Relaxed structures: Pm-3m ThTe(110) on P63/mmc Ti(0001)

4 cells of ThTe(110) on 11 of Ti(0001), with [001] along [5-4-10]; the film is strained by +1.9% and −4.4% in the plane and +1.3% along its normal. The learned potential PET-MAD placed the film on the substrate, for up to three pairs of terminations. DFT then relaxed up to 6 Å on each side of the interface, with the rest of the substrate held and the rest of the film rigid, and the same atoms of each slab alone.

The interface (20 Te, 20 Th and 55 Ti atoms), relaxed in r2SCAN+rVV10:
95
Lattice="-1.465 7.6124 0 -10.255 -2.5375 0 0 0 36" pbc="T T F"
Ti -8.799 -1.69 6.548
Ti -10.264 0.847 6.548
Ti -7.334 0.847 6.548
Ti -4.404 0.847 6.548
Ti -1.474 0.847 6.548
Ti -8.799 3.385 6.548
Ti -5.869 3.385 6.548
Ti -2.939 3.385 6.548
Ti -7.334 5.922 6.548
Ti -4.404 5.922 6.548
Ti -1.474 5.922 6.548
Ti -10.255 -0.847 8.719
Ti -7.325 -0.847 8.719
Ti -4.395 -0.847 8.719
Ti -8.79 1.69 8.719
Ti -5.86 1.69 8.719
Ti -2.93 1.69 8.719
Ti -10.255 4.228 8.719
Ti -7.325 4.228 8.719
Ti -4.395 4.228 8.719
Ti -1.465 4.228 8.719
Ti -2.93 6.765 8.719
Ti -8.79 -1.692 11.078
Ti -10.255 0.846 11.078
Ti -7.325 0.846 11.078
Ti -4.395 0.846 11.078
Ti -1.465 0.846 11.078
Ti -8.79 3.383 11.078
Ti -5.86 3.383 11.078
Ti -2.93 3.383 11.078
Ti -7.325 5.921 11.078
Ti -4.395 5.921 11.078
Ti -1.465 5.921 11.078
Ti -4.471 -0.862 13.294
Ti -10.253 -0.943 13.354
Ti -8.705 1.722 13.36
Ti -5.927 1.724 13.373
Ti -2.793 1.713 13.404
Ti -4.392 4.105 13.36
Ti -10.259 4.17 13.378
Ti -1.566 4.284 13.438
Ti -7.354 -0.781 13.486
Ti -7.354 4.284 13.503
Ti -2.908 6.831 13.464
Ti -10.176 0.797 15.371
Ti -4.361 0.912 15.389
Ti -4.503 5.926 15.387
Ti -8.802 -1.731 15.629
Ti -8.897 3.338 15.66
Ti -5.829 3.435 15.699
Ti -1.468 5.909 15.741
Ti -7.274 6.042 15.688
Ti -7.295 0.93 15.798
Ti -3.057 3.39 15.763
Ti -1.369 0.905 15.865
Te -7.432 3.03 18.165
Te -6.796 -0.787 18.279
Th -9.736 0.532 18.255
Th -4.485 1.674 18.262
Th -5.199 5.606 18.284
Th -10.415 4.311 18.403
Te -2.318 4.372 18.404
Te -1.591 0.52 18.599
Th -7.089 1.135 21.055
Th -1.962 2.425 21.144
Te -4.907 3.657 21.104
Th -7.823 4.96 21.059
Th -2.698 6.215 21.145
Te -9.279 -1.356 21.181
Te -4.173 -0.147 21.184
Te -10.005 2.417 21.169
Te -6.722 -0.754 23.858
Th -9.652 0.515 23.858
Te -1.595 0.515 23.858
Th -4.525 1.784 23.858
Te -7.455 3.052 23.858
Th -10.385 4.321 23.858
Te -2.327 4.321 23.858
Th -5.257 5.59 23.858
Te -9.288 -1.383 26.567
Te -4.16 -0.114 26.567
Th -7.089 1.16 26.63
Te -10.02 2.424 26.567
Th -1.961 2.428 26.63
Te -4.893 3.692 26.567
Th -7.821 4.966 26.63
Th -2.694 6.235 26.63
Th -9.654 0.526 29.128
Th -4.526 1.795 29.128
Th -10.386 4.332 29.128
Th -5.259 5.601 29.128
Te -6.722 -0.741 29.516
Te -1.594 0.528 29.516
Te -7.454 3.066 29.516
Te -2.327 4.334 29.516

The strained slab of Pm-3m ThTe(110) alone (20 Te and 20 Th atoms), relaxed in r2SCAN+rVV10:
40
Lattice="-1.465 7.6124 0 -10.255 -2.5375 0 0 0 25.6" pbc="T T F"
Te -6.725 -0.73 7.157
Te -1.597 0.539 7.157
Te -7.457 3.076 7.157
Te -2.33 4.345 7.157
Th -9.656 0.538 7.476
Th -4.528 1.807 7.476
Th -10.388 4.344 7.476
Th -5.261 5.613 7.476
Te -9.287 -1.366 10.044
Te -4.16 -0.097 10.044
Th -7.09 1.171 10.022
Te -10.02 2.44 10.044
Th -1.962 2.439 10.022
Te -4.892 3.709 10.044
Th -7.822 4.977 10.022
Th -2.695 6.246 10.022
Te -6.723 -0.735 12.801
Th -9.653 0.534 12.801
Te -1.595 0.534 12.801
Th -4.525 1.803 12.801
Te -7.455 3.071 12.801
Th -10.385 4.34 12.801
Te -2.328 4.34 12.801
Th -5.258 5.609 12.801
Te -9.288 -1.364 15.51
Te -4.161 -0.095 15.51
Te -10.021 2.443 15.51
Te -4.893 3.711 15.51
Th -7.089 1.179 15.573
Th -1.962 2.447 15.573
Th -7.822 4.985 15.573
Th -2.694 6.254 15.573
Th -9.654 0.545 18.07
Th -4.527 1.814 18.07
Th -10.387 4.352 18.07
Th -5.259 5.62 18.07
Te -6.722 -0.722 18.459
Te -1.595 0.547 18.459
Te -7.455 3.085 18.459
Te -2.327 4.353 18.459
